Relaxed structures: Pm-3m CoAl(100) on 4H SiC(10-10)

11 cells of CoAl(100) on 3 of SiC(10-10), with [031] along [1-210]; the film is strained by +4.8% and +1.5% in the plane and −1.3% along its normal. The learned potential PET-MAD placed the film on the substrate, for up to three pairs of terminations. DFT then relaxed up to 6 Å on each side of the interface, with the rest of the substrate held and the rest of the film rigid, and the same atoms of each slab alone.

The interface (55 Al, 84 C, 55 Co and 84 Si atoms), relaxed in r2SCAN+rVV10:
278
Lattice="-9.2219 0 0 -3.074 -10.0628 0 0 0 44.8" pbc="T T F"
C -10.76 -9.369 6.783
C -7.686 -9.369 6.783
C -4.612 -9.369 6.783
Si -10.759 -7.664 6.844
Si -7.686 -7.664 6.844
Si -4.612 -7.664 6.844
C -9.224 -6.804 7.401
C -6.15 -6.804 7.401
C -3.076 -6.804 7.401
Si -9.224 -0.078 7.392
Si -6.15 -0.078 7.392
Si -3.076 -0.078 7.392
C -9.224 -1.869 7.629
C -6.15 -1.869 7.629
C -3.076 -1.869 7.629
Si -9.224 -4.997 7.698
Si -6.15 -4.997 7.698
Si -3.076 -4.997 7.698
C -7.686 -4.374 8.435
C -4.612 -4.374 8.435
C -1.538 -4.374 8.435
Si -7.687 -2.442 8.363
Si -4.613 -2.442 8.363
Si -1.539 -2.442 8.363
C -9.223 -9.436 9.309
C -6.149 -9.436 9.309
C -3.075 -9.436 9.309
Si -9.222 -7.596 9.344
Si -6.148 -7.596 9.344
Si -3.074 -7.596 9.344
Si -10.759 -10.061 10.18
Si -7.686 -10.061 10.18
Si -4.612 -10.061 10.18
C -10.759 -6.894 10.168
C -7.685 -6.894 10.168
C -4.611 -6.894 10.168
Si -7.685 -5.016 10.24
Si -4.611 -5.016 10.24
Si -1.537 -5.016 10.24
C -7.686 -1.884 10.217
C -4.612 -1.884 10.217
C -1.538 -1.884 10.217
C -9.222 -4.399 11.085
C -6.148 -4.399 11.085
C -3.075 -4.399 11.085
Si -9.222 -2.484 11.078
Si -6.148 -2.484 11.078
Si -3.074 -2.484 11.078
C -10.759 -9.438 11.974
C -7.685 -9.438 11.974
C -4.611 -9.438 11.974
Si -10.759 -7.546 11.974
Si -7.685 -7.546 11.974
Si -4.611 -7.546 11.974
Si -9.222 -10.062 12.861
Si -6.148 -10.062 12.861
Si -3.074 -10.062 12.861
C -9.222 -6.916 12.861
C -6.148 -6.916 12.861
C -3.074 -6.916 12.861
Si -9.222 -5.03 12.861
Si -6.148 -5.03 12.861
Si -3.074 -5.03 12.861
C -9.222 -1.884 12.861
C -6.148 -1.884 12.861
C -3.074 -1.884 12.861
C -7.685 -4.407 13.749
C -4.611 -4.407 13.749
C -1.537 -4.407 13.749
Si -7.685 -2.515 13.749
Si -4.611 -2.515 13.749
Si -1.537 -2.515 13.749
C -9.222 -9.438 14.636
C -6.148 -9.438 14.636
C -3.074 -9.438 14.636
Si -9.222 -7.546 14.636
Si -6.148 -7.546 14.636
Si -3.074 -7.546 14.636
Si -10.759 -10.062 15.523
Si -7.685 -10.062 15.523
Si -4.611 -10.062 15.523
C -10.759 -6.916 15.523
C -7.685 -6.916 15.523
C -4.611 -6.916 15.523
Si -7.685 -5.03 15.523
Si -4.611 -5.03 15.523
Si -1.537 -5.03 15.523
C -7.685 -1.884 15.523
C -4.611 -1.884 15.523
C -1.537 -1.884 15.523
C -9.222 -4.407 16.411
C -6.148 -4.407 16.411
C -3.074 -4.407 16.411
Si -9.222 -2.515 16.411
Si -6.148 -2.515 16.411
Si -3.074 -2.515 16.411
C -10.759 -9.438 17.298
C -7.685 -9.438 17.298
C -4.611 -9.438 17.298
Si -10.759 -7.546 17.298
Si -7.685 -7.546 17.298
Si -4.611 -7.546 17.298
Si -9.222 -10.062 18.186
Si -6.148 -10.062 18.186
Si -3.074 -10.062 18.186
C -9.222 -6.916 18.186
C -6.148 -6.916 18.186
C -3.074 -6.916 18.186
Si -9.222 -5.03 18.186
Si -6.148 -5.03 18.186
Si -3.074 -5.03 18.186
C -9.222 -1.884 18.186
C -6.148 -1.884 18.186
C -3.074 -1.884 18.186
C -7.685 -4.407 19.073
C -4.611 -4.407 19.073
C -1.537 -4.407 19.073
Si -7.685 -2.515 19.073
Si -4.611 -2.515 19.073
Si -1.537 -2.515 19.073
C -9.221 -9.438 19.959
C -6.158 -9.437 19.964
C -3.081 -9.434 19.962
Si -9.236 -7.545 19.979
Si -6.173 -7.542 19.99
Si -3.096 -7.538 19.988
Si -10.756 -10.045 20.844
Si -10.756 -5.03 20.831
Si -7.7 -5.044 20.829
Si -4.62 -5.04 20.837
C -1.516 -1.862 20.849
Si -7.69 -10.055 20.865
Si -4.62 -10.036 20.856
C -10.778 -6.913 20.862
C -7.716 -6.925 20.893
C -4.648 -6.917 20.9
C -7.657 -1.871 20.858
C -4.591 -1.885 20.862
C -9.214 -4.382 21.691
C -6.175 -4.433 21.698
C -3.071 -4.407 21.67
Si -9.197 -2.499 21.704
Si -6.121 -2.55 21.721
Si -3.033 -2.522 21.711
C -10.752 -9.418 22.601
C -7.703 -9.432 22.637
C -4.642 -9.397 22.63
Si -7.77 -7.557 22.729
Si -10.802 -7.547 22.672
Si -4.679 -7.521 22.747
Si -3.052 -5.129 23.431
Si -3.075 -9.925 23.479
Si -9.235 -5.066 23.458
Si -6.179 -5.065 23.488
C -6.051 -1.857 23.535
C -9.148 -1.777 23.499
C -2.975 -1.797 23.499
Si -9.231 -10.009 23.562
Si -6.157 -9.953 23.581
C -3.116 -6.977 23.568
C -9.309 -6.91 23.555
C -6.286 -6.981 23.709
C -4.593 -4.433 24.077
C -1.543 -4.377 24.134
Si -4.447 -2.652 24.167
C -7.732 -4.402 24.337
Si -1.425 -2.561 24.28
Si -7.6 -2.484 24.256
Co -6.456 -8.406 25.415
Co -3.555 -7.63 25.45
Co -10.049 -6.993 25.452
Co -9.102 -0.857 25.5
Co -7.227 -5.936 25.579
Co -2.813 -1.339 25.588
Co -9.406 -9.612 25.737
Co -5.651 -2.159 25.84
Co -4.504 -4.929 25.875
Co -1.815 -4.159 25.968
Co -8.191 -3.434 26.035
Al -4.719 -9.552 26.734
Al -11.225 -8.736 26.873
Al -8.348 -7.791 26.907
Al -5.454 -6.849 26.955
Al -2.74 -6.035 27.028
Al -9.268 -5.241 27.043
Al -4.483 -0.339 26.953
Al -6.324 -4.168 27.124
Al -3.668 -3.127 27.071
Al -0.916 -2.331 27.067
Al -7.366 -1.335 27.098
Co -9.384 -9.595 28.444
Co -6.531 -8.676 28.368
Co -3.758 -7.834 28.389
Co -10.203 -6.946 28.437
Co -7.387 -5.989 28.415
Co -2.678 -1.32 28.387
Co -9.153 -0.46 28.38
Co -4.576 -5.055 28.504
Co -1.838 -4.148 28.509
Co -8.266 -3.234 28.499
Co -5.469 -2.253 28.451
Al -4.767 -9.609 29.775
Al -11.194 -8.725 29.79
Al -8.369 -7.8 29.782
Al -5.578 -6.884 29.787
Al -2.789 -5.987 29.812
Al -9.225 -5.067 29.807
Al -6.43 -4.131 29.822
Al -3.638 -3.194 29.814
Al -0.861 -2.296 29.808
Al -7.291 -1.377 29.811
Al -4.479 -0.445 29.785
Co -9.368 -9.62 31.198
Co -6.573 -8.706 31.198
Co -3.778 -7.791 31.198
Co -10.206 -6.876 31.198
Co -7.411 -5.961 31.198
Co -4.617 -5.046 31.198
Co -1.822 -4.132 31.198
Co -8.25 -3.217 31.198
Co -5.455 -2.302 31.198
Co -2.661 -1.387 31.198
Co -9.088 -0.473 31.198
Al -4.757 -9.62 32.587
Al -11.184 -8.706 32.587
Al -8.389 -7.791 32.587
Al -5.595 -6.876 32.587
Al -2.8 -5.961 32.587
Al -9.228 -5.046 32.587
Al -6.433 -4.132 32.587
Al -3.639 -3.217 32.587
Al -0.844 -2.302 32.587
Al -7.272 -1.387 32.587
Al -4.477 -0.473 32.587
Co -9.367 -9.62 33.968
Co -6.572 -8.706 33.968
Co -3.778 -7.791 33.968
Co -10.205 -6.876 33.968
Co -7.411 -5.961 33.968
Co -4.616 -5.046 33.968
Co -1.822 -4.132 33.968
Co -8.249 -3.217 33.968
Co -5.454 -2.302 33.968
Co -2.66 -1.387 33.968
Co -9.087 -0.473 33.968
Al -4.757 -9.619 35.328
Al -11.185 -8.705 35.328
Al -8.39 -7.79 35.328
Al -5.596 -6.875 35.328
Al -2.801 -5.96 35.328
Al -9.229 -5.045 35.328
Al -6.434 -4.131 35.328
Al -3.639 -3.216 35.328
Al -0.845 -2.301 35.328
Al -7.272 -1.386 35.328
Al -4.478 -0.471 35.328
Co -9.369 -9.621 36.775
Co -6.575 -8.706 36.775
Co -3.78 -7.791 36.775
Co -10.207 -6.876 36.775
Co -7.413 -5.961 36.775
Co -4.619 -5.047 36.775
Co -1.824 -4.132 36.775
Co -8.251 -3.217 36.775
Co -5.457 -2.302 36.775
Co -2.662 -1.387 36.775
Co -9.09 -0.473 36.775
Al -4.761 -9.618 38.044
Al -11.188 -8.704 38.044
Al -8.393 -7.789 38.044
Al -5.599 -6.874 38.044
Al -2.804 -5.959 38.044
Al -9.232 -5.044 38.044
Al -6.437 -4.13 38.044
Al -3.643 -3.215 38.044
Al -0.848 -2.3 38.044
Al -7.276 -1.385 38.044
Al -4.481 -0.47 38.044

The strained slab of Pm-3m CoAl(100) alone (55 Al and 55 Co atoms), relaxed in r2SCAN+rVV10:
110
Lattice="-9.2219 0 0 -3.074 -10.0628 0 0 0 25.6" pbc="T T F"
Co -9.391 -9.617 6.68
Co -6.596 -8.703 6.679
Co -3.802 -7.788 6.68
Co -10.229 -6.873 6.679
Co -7.434 -5.957 6.68
Co -4.641 -5.043 6.679
Co -1.846 -4.128 6.679
Co -8.273 -3.213 6.68
Co -5.479 -2.299 6.68
Co -2.684 -1.384 6.68
Co -9.111 -0.469 6.68
Al -4.78 -9.617 7.88
Al -11.207 -8.703 7.88
Al -8.413 -7.787 7.879
Al -5.618 -6.873 7.88
Al -2.824 -5.958 7.879
Al -9.251 -5.043 7.88
Al -6.457 -4.128 7.88
Al -3.662 -3.214 7.879
Al -0.868 -2.299 7.88
Al -7.295 -1.384 7.88
Al -4.5 -0.469 7.88
Co -9.391 -9.617 9.327
Co -6.596 -8.703 9.327
Co -3.802 -7.788 9.327
Co -10.229 -6.873 9.327
Co -7.435 -5.958 9.327
Co -4.64 -5.044 9.327
Co -1.846 -4.129 9.327
Co -8.273 -3.214 9.327
Co -5.478 -2.299 9.327
Co -2.684 -1.384 9.327
Co -9.111 -0.47 9.327
Al -4.78 -9.618 10.681
Al -11.207 -8.703 10.68
Al -8.413 -7.788 10.68
Al -5.618 -6.873 10.681
Al -2.824 -5.959 10.68
Al -9.251 -5.044 10.68
Al -6.456 -4.129 10.681
Al -3.662 -3.214 10.68
Al -0.867 -2.299 10.681
Al -7.295 -1.385 10.681
Al -4.5 -0.47 10.681
Co -9.39 -9.618 12.073
Co -6.596 -8.703 12.073
Co -3.801 -7.788 12.073
Co -10.229 -6.874 12.073
Co -7.434 -5.959 12.073
Co -4.64 -5.044 12.073
Co -1.845 -4.129 12.073
Co -8.273 -3.215 12.073
Co -5.478 -2.3 12.073
Co -2.684 -1.385 12.073
Co -9.111 -0.47 12.073
Al -4.779 -9.618 13.463
Al -11.207 -8.703 13.463
Al -8.412 -7.788 13.463
Al -5.618 -6.874 13.463
Al -2.823 -5.959 13.463
Al -9.251 -5.044 13.463
Al -6.456 -4.129 13.463
Al -3.662 -3.215 13.463
Al -0.867 -2.3 13.463
Al -7.295 -1.385 13.463
Al -4.5 -0.47 13.463
Co -9.39 -9.618 14.844
Co -6.595 -8.703 14.844
Co -3.801 -7.788 14.844
Co -10.228 -6.874 14.844
Co -7.434 -5.959 14.844
Co -4.639 -5.044 14.844
Co -1.844 -4.129 14.844
Co -8.272 -3.215 14.844
Co -5.477 -2.3 14.844
Co -2.683 -1.385 14.844
Co -9.11 -0.47 14.844
Al -4.78 -9.617 16.203
Al -11.207 -8.702 16.203
Al -8.413 -7.787 16.203
Al -5.619 -6.873 16.203
Al -2.824 -5.958 16.203
Al -9.251 -5.043 16.203
Al -6.457 -4.128 16.203
Al -3.662 -3.213 16.203
Al -0.868 -2.299 16.203
Al -7.295 -1.384 16.203
Al -4.501 -0.469 16.203
Co -9.392 -9.618 17.65
Co -6.597 -8.703 17.65
Co -3.803 -7.789 17.65
Co -10.23 -6.874 17.65
Co -7.436 -5.959 17.65
Co -4.641 -5.044 17.65
Co -1.847 -4.129 17.65
Co -8.274 -3.215 17.65
Co -5.48 -2.3 17.65
Co -2.685 -1.385 17.65
Co -9.113 -0.47 17.65
Al -4.783 -9.616 18.919
Al -11.211 -8.701 18.919
Al -8.416 -7.786 18.919
Al -5.622 -6.872 18.919
Al -2.827 -5.957 18.919
Al -9.255 -5.042 18.919
Al -6.46 -4.127 18.919
Al -3.666 -3.212 18.919
Al -0.871 -2.298 18.919
Al -7.298 -1.383 18.919
Al -4.504 -0.468 18.919

The interface (55 Al, 84 C, 55 Co and 84 Si atoms), relaxed in r2SCAN+rVV10:
278
Lattice="-9.2219 0 0 -3.074 -10.0628 0 0 0 44.8" pbc="T T F"
C -10.76 -9.369 6.554
C -7.686 -9.369 6.554
C -4.612 -9.369 6.554
Si -10.759 -7.664 6.616
Si -7.686 -7.664 6.616
Si -4.612 -7.664 6.616
C -9.224 -6.804 7.173
C -6.15 -6.804 7.173
C -3.076 -6.804 7.173
Si -9.224 -0.078 7.163
Si -6.15 -0.078 7.163
Si -3.076 -0.078 7.163
C -9.224 -1.869 7.4
C -6.15 -1.869 7.4
C -3.076 -1.869 7.4
Si -9.224 -4.997 7.469
Si -6.15 -4.997 7.469
Si -3.076 -4.997 7.469
Si -7.687 -2.442 8.135
Si -4.613 -2.442 8.135
Si -1.539 -2.442 8.135
C -7.686 -4.374 8.207
C -4.612 -4.374 8.207
C -1.538 -4.374 8.207
C -9.223 -9.436 9.081
C -6.149 -9.436 9.081
C -3.075 -9.436 9.081
Si -9.222 -7.596 9.116
Si -6.148 -7.596 9.116
Si -3.074 -7.596 9.116
C -10.759 -6.894 9.939
C -7.685 -6.894 9.939
C -4.611 -6.894 9.939
Si -10.759 -10.061 9.952
Si -7.686 -10.061 9.952
Si -4.612 -10.061 9.952
Si -7.685 -5.016 10.012
Si -4.611 -5.016 10.012
Si -1.537 -5.016 10.012
C -7.686 -1.884 9.988
C -4.612 -1.884 9.988
C -1.538 -1.884 9.988
Si -9.222 -2.484 10.85
Si -6.148 -2.484 10.85
Si -3.074 -2.484 10.85
C -9.222 -4.399 10.856
C -6.148 -4.399 10.856
C -3.075 -4.399 10.856
C -10.759 -9.438 11.745
C -7.685 -9.438 11.745
C -4.611 -9.438 11.745
Si -10.759 -7.546 11.745
Si -7.685 -7.546 11.745
Si -4.611 -7.546 11.745
Si -9.222 -10.062 12.633
Si -6.148 -10.062 12.633
Si -3.074 -10.062 12.633
C -9.222 -6.916 12.633
C -6.148 -6.916 12.633
C -3.074 -6.916 12.633
Si -9.222 -5.03 12.633
Si -6.148 -5.03 12.633
Si -3.074 -5.03 12.633
C -9.222 -1.884 12.633
C -6.148 -1.884 12.633
C -3.074 -1.884 12.633
C -7.685 -4.407 13.52
C -4.611 -4.407 13.52
C -1.537 -4.407 13.52
Si -7.685 -2.515 13.52
Si -4.611 -2.515 13.52
Si -1.537 -2.515 13.52
C -9.222 -9.438 14.408
C -6.148 -9.438 14.408
C -3.074 -9.438 14.408
Si -9.222 -7.546 14.408
Si -6.148 -7.546 14.408
Si -3.074 -7.546 14.408
Si -10.759 -10.062 15.295
Si -7.685 -10.062 15.295
Si -4.611 -10.062 15.295
C -10.759 -6.916 15.295
C -7.685 -6.916 15.295
C -4.611 -6.916 15.295
Si -7.685 -5.03 15.295
Si -4.611 -5.03 15.295
Si -1.537 -5.03 15.295
C -7.685 -1.884 15.295
C -4.611 -1.884 15.295
C -1.537 -1.884 15.295
C -9.222 -4.407 16.182
C -6.148 -4.407 16.182
C -3.074 -4.407 16.182
Si -9.222 -2.515 16.182
Si -6.148 -2.515 16.182
Si -3.074 -2.515 16.182
C -10.759 -9.438 17.07
C -7.685 -9.438 17.07
C -4.611 -9.438 17.07
Si -10.759 -7.546 17.07
Si -7.685 -7.546 17.07
Si -4.611 -7.546 17.07
Si -9.222 -10.062 17.957
Si -6.148 -10.062 17.957
Si -3.074 -10.062 17.957
C -9.222 -6.916 17.957
C -6.148 -6.916 17.957
C -3.074 -6.916 17.957
Si -9.222 -5.03 17.957
Si -6.148 -5.03 17.957
Si -3.074 -5.03 17.957
C -9.222 -1.884 17.957
C -6.148 -1.884 17.957
C -3.074 -1.884 17.957
C -7.685 -4.407 18.845
C -4.611 -4.407 18.845
C -1.537 -4.407 18.845
Si -7.685 -2.515 18.845
Si -4.611 -2.515 18.845
Si -1.537 -2.515 18.845
C -9.221 -9.432 19.745
C -6.144 -9.433 19.737
C -3.067 -9.431 19.741
Si -9.231 -7.541 19.775
Si -6.153 -7.541 19.766
Si -3.083 -7.539 19.772
Si -10.755 -10.035 20.646
Si -7.677 -10.037 20.634
Si -4.603 -10.03 20.634
Si -10.756 -5.044 20.613
Si -7.679 -5.048 20.614
Si -4.608 -5.046 20.609
C -7.685 -1.869 20.599
C -4.616 -1.865 20.586
C -1.526 -1.864 20.593
C -10.776 -6.92 20.69
C -7.692 -6.925 20.68
C -4.625 -6.919 20.68
Si -9.216 -2.528 21.445
Si -6.147 -2.537 21.42
Si -3.073 -2.524 21.402
C -9.216 -4.423 21.484
C -6.137 -4.417 21.477
C -3.069 -4.396 21.46
C -10.753 -9.401 22.442
C -7.654 -9.421 22.427
C -4.596 -9.393 22.408
Si -10.805 -7.51 22.547
Si -7.698 -7.536 22.519
Si -4.646 -7.506 22.534
C -3.051 -1.857 23.137
Si -3.059 -4.998 23.245
C -9.217 -1.824 23.201
C -6.154 -1.848 23.175
Si -9.194 -10.03 23.301
Si -6.101 -10.045 23.316
Si -3.075 -9.989 23.342
Si -9.193 -5.088 23.268
Si -6.138 -5.032 23.274
C -9.247 -6.981 23.442
C -3.15 -6.838 23.438
C -6.19 -6.899 23.453
Si -7.673 -2.554 23.94
Si -1.524 -2.564 23.898
Si -4.586 -2.482 23.882
C -7.671 -4.367 24.025
C -1.498 -4.415 24.068
C -4.593 -4.295 24.053
Al -9.331 -7.84 25.477
Al -6.477 -7.167 25.581
Al -3.674 -6.489 25.578
Al -5.831 -9.915 25.82
Al -3.015 -9.151 25.763
Al -5.586 -0.597 25.835
Al -10.361 -5.208 25.923
Al -7.548 -4.46 25.979
Al -4.646 -3.805 26.011
Al -8.341 -1.71 26.141
Al -1.89 -2.623 26.207
Co -7.627 -8.912 27.177
Co -4.794 -8.107 27.168
Co -11.196 -7.23 27.154
Co -8.457 -6.292 27.23
Co -3.8 -1.711 27.235
Co -10.423 -9.883 27.283
Co -5.686 -5.452 27.291
Co -6.454 -2.625 27.313
Co -2.88 -4.488 27.408
Co -9.296 -3.537 27.441
Co -0.924 -0.757 27.365
Al -5.843 -9.913 28.638
Al -9.424 -8.096 28.635
Al -6.635 -7.213 28.642
Al -3.834 -6.326 28.641
Al -3.008 -8.998 28.657
Al -10.267 -5.407 28.696
Al -7.462 -4.473 28.704
Al -4.698 -3.566 28.714
Al -5.531 -0.743 28.654
Al -1.916 -2.618 28.777
Al -8.297 -1.687 28.751
Co -10.406 -9.921 30.088
Co -7.619 -9.014 30.073
Co -4.824 -8.114 30.064
Co -11.245 -7.21 30.073
Co -8.451 -6.297 30.081
Co -5.664 -5.39 30.089
Co -2.877 -4.472 30.109
Co -9.286 -3.547 30.117
Co -6.487 -2.619 30.093
Co -3.731 -1.691 30.072
Co -0.926 -0.773 30.094
Al -5.802 -9.942 31.463
Al -3.008 -9.027 31.463
Al -9.435 -8.113 31.463
Al -6.641 -7.198 31.463
Al -3.846 -6.283 31.463
Al -10.274 -5.368 31.463
Al -7.479 -4.453 31.463
Al -4.685 -3.539 31.463
Al -1.89 -2.624 31.463
Al -8.318 -1.709 31.463
Al -5.523 -0.794 31.463
Co -10.413 -9.942 32.853
Co -7.619 -9.027 32.853
Co -4.824 -8.113 32.853
Co -11.252 -7.198 32.853
Co -8.457 -6.283 32.853
Co -5.663 -5.368 32.853
Co -2.868 -4.453 32.853
Co -9.296 -3.539 32.853
Co -6.501 -2.624 32.853
Co -3.706 -1.709 32.853
Co -0.912 -0.794 32.853
Al -5.804 -9.941 34.236
Al -3.009 -9.026 34.236
Al -9.437 -8.111 34.236
Al -6.642 -7.196 34.236
Al -3.848 -6.282 34.236
Al -10.275 -5.367 34.236
Al -7.48 -4.452 34.236
Al -4.686 -3.537 34.236
Al -1.891 -2.622 34.236
Al -8.319 -1.708 34.236
Al -5.524 -0.793 34.236
Co -10.414 -9.941 35.597
Co -7.619 -9.026 35.597
Co -4.824 -8.111 35.597
Co -11.252 -7.196 35.597
Co -8.457 -6.282 35.597
Co -5.663 -5.367 35.597
Co -2.868 -4.452 35.597
Co -9.296 -3.537 35.597
Co -6.501 -2.622 35.597
Co -3.707 -1.708 35.597
Co -0.912 -0.793 35.597
Al -5.804 -9.939 37.032
Al -3.01 -9.024 37.032
Al -9.437 -8.11 37.032
Al -6.643 -7.195 37.032
Al -3.848 -6.28 37.032
Al -10.275 -5.365 37.032
Al -7.481 -4.45 37.032
Al -4.686 -3.536 37.032
Al -1.892 -2.621 37.032
Al -8.319 -1.706 37.032
Al -5.525 -0.791 37.032
Co -10.415 -9.94 38.246
Co -7.62 -9.025 38.246
Co -4.826 -8.111 38.246
Co -11.253 -7.196 38.246
Co -8.459 -6.281 38.246
Co -5.664 -5.366 38.246
Co -2.87 -4.451 38.246
Co -9.297 -3.537 38.246
Co -6.503 -2.622 38.246
Co -3.708 -1.707 38.246
Co -0.914 -0.792 38.246

The strained slab of Pm-3m CoAl(100) alone (55 Al and 55 Co atoms), relaxed in r2SCAN+rVV10:
110
Lattice="-9.2219 0 0 -3.074 -10.0628 0 0 0 25.6" pbc="T T F"
Al -5.771 -9.948 6.708
Al -2.977 -9.033 6.708
Al -9.404 -8.118 6.708
Al -6.61 -7.203 6.708
Al -3.815 -6.289 6.708
Al -10.243 -5.374 6.708
Al -7.448 -4.459 6.708
Al -4.654 -3.544 6.708
Al -1.859 -2.629 6.708
Al -8.286 -1.714 6.708
Al -5.492 -0.8 6.708
Co -10.382 -9.948 7.929
Co -7.588 -9.033 7.929
Co -4.793 -8.118 7.929
Co -11.221 -7.203 7.929
Co -8.426 -6.289 7.929
Co -5.632 -5.374 7.929
Co -2.837 -4.459 7.929
Co -9.264 -3.544 7.929
Co -6.47 -2.629 7.929
Co -3.675 -1.714 7.929
Co -0.881 -0.8 7.929
Al -5.771 -9.948 9.389
Al -2.977 -9.033 9.389
Al -9.404 -8.118 9.389
Al -6.61 -7.203 9.389
Al -3.815 -6.289 9.389
Al -10.242 -5.374 9.389
Al -7.448 -4.459 9.389
Al -4.654 -3.544 9.389
Al -1.859 -2.629 9.389
Al -8.286 -1.714 9.389
Al -5.492 -0.8 9.389
Co -10.382 -9.948 10.754
Co -7.588 -9.033 10.754
Co -4.793 -8.118 10.754
Co -11.221 -7.203 10.754
Co -8.426 -6.289 10.754
Co -5.632 -5.374 10.754
Co -2.837 -4.459 10.754
Co -9.264 -3.544 10.754
Co -6.47 -2.629 10.754
Co -3.675 -1.714 10.754
Co -0.881 -0.8 10.754
Al -5.771 -9.948 12.138
Al -2.977 -9.033 12.138
Al -9.404 -8.118 12.138
Al -6.61 -7.203 12.138
Al -3.815 -6.289 12.138
Al -10.242 -5.374 12.138
Al -7.448 -4.459 12.138
Al -4.654 -3.544 12.138
Al -1.859 -2.629 12.138
Al -8.286 -1.715 12.138
Al -5.492 -0.8 12.138
Co -10.382 -9.948 13.527
Co -7.588 -9.033 13.527
Co -4.793 -8.118 13.527
Co -11.221 -7.203 13.527
Co -8.426 -6.289 13.527
Co -5.632 -5.374 13.527
Co -2.837 -4.459 13.527
Co -9.264 -3.544 13.527
Co -6.47 -2.629 13.527
Co -3.675 -1.715 13.527
Co -0.881 -0.8 13.527
Al -5.773 -9.946 14.91
Al -2.978 -9.032 14.91
Al -9.405 -8.117 14.91
Al -6.611 -7.202 14.91
Al -3.816 -6.287 14.91
Al -10.244 -5.372 14.91
Al -7.449 -4.458 14.91
Al -4.655 -3.543 14.91
Al -1.86 -2.628 14.91
Al -8.288 -1.713 14.91
Al -5.493 -0.798 14.91
Co -10.382 -9.946 16.272
Co -7.588 -9.032 16.272
Co -4.793 -8.117 16.272
Co -11.221 -7.202 16.272
Co -8.426 -6.287 16.272
Co -5.632 -5.372 16.272
Co -2.837 -4.457 16.272
Co -9.265 -3.543 16.272
Co -6.47 -2.628 16.272
Co -3.675 -1.713 16.272
Co -0.881 -0.798 16.272
Al -5.773 -9.945 17.706
Al -2.979 -9.03 17.706
Al -9.406 -8.115 17.706
Al -6.612 -7.2 17.706
Al -3.817 -6.286 17.706
Al -10.244 -5.371 17.706
Al -7.45 -4.456 17.706
Al -4.655 -3.541 17.706
Al -1.861 -2.626 17.706
Al -8.288 -1.712 17.706
Al -5.494 -0.797 17.706
Co -10.384 -9.946 18.92
Co -7.589 -9.031 18.92
Co -4.795 -8.116 18.92
Co -11.222 -7.201 18.92
Co -8.428 -6.287 18.92
Co -5.633 -5.372 18.92
Co -2.839 -4.457 18.92
Co -9.266 -3.542 18.92
Co -6.472 -2.627 18.92
Co -3.677 -1.713 18.92
Co -0.883 -0.798 18.92
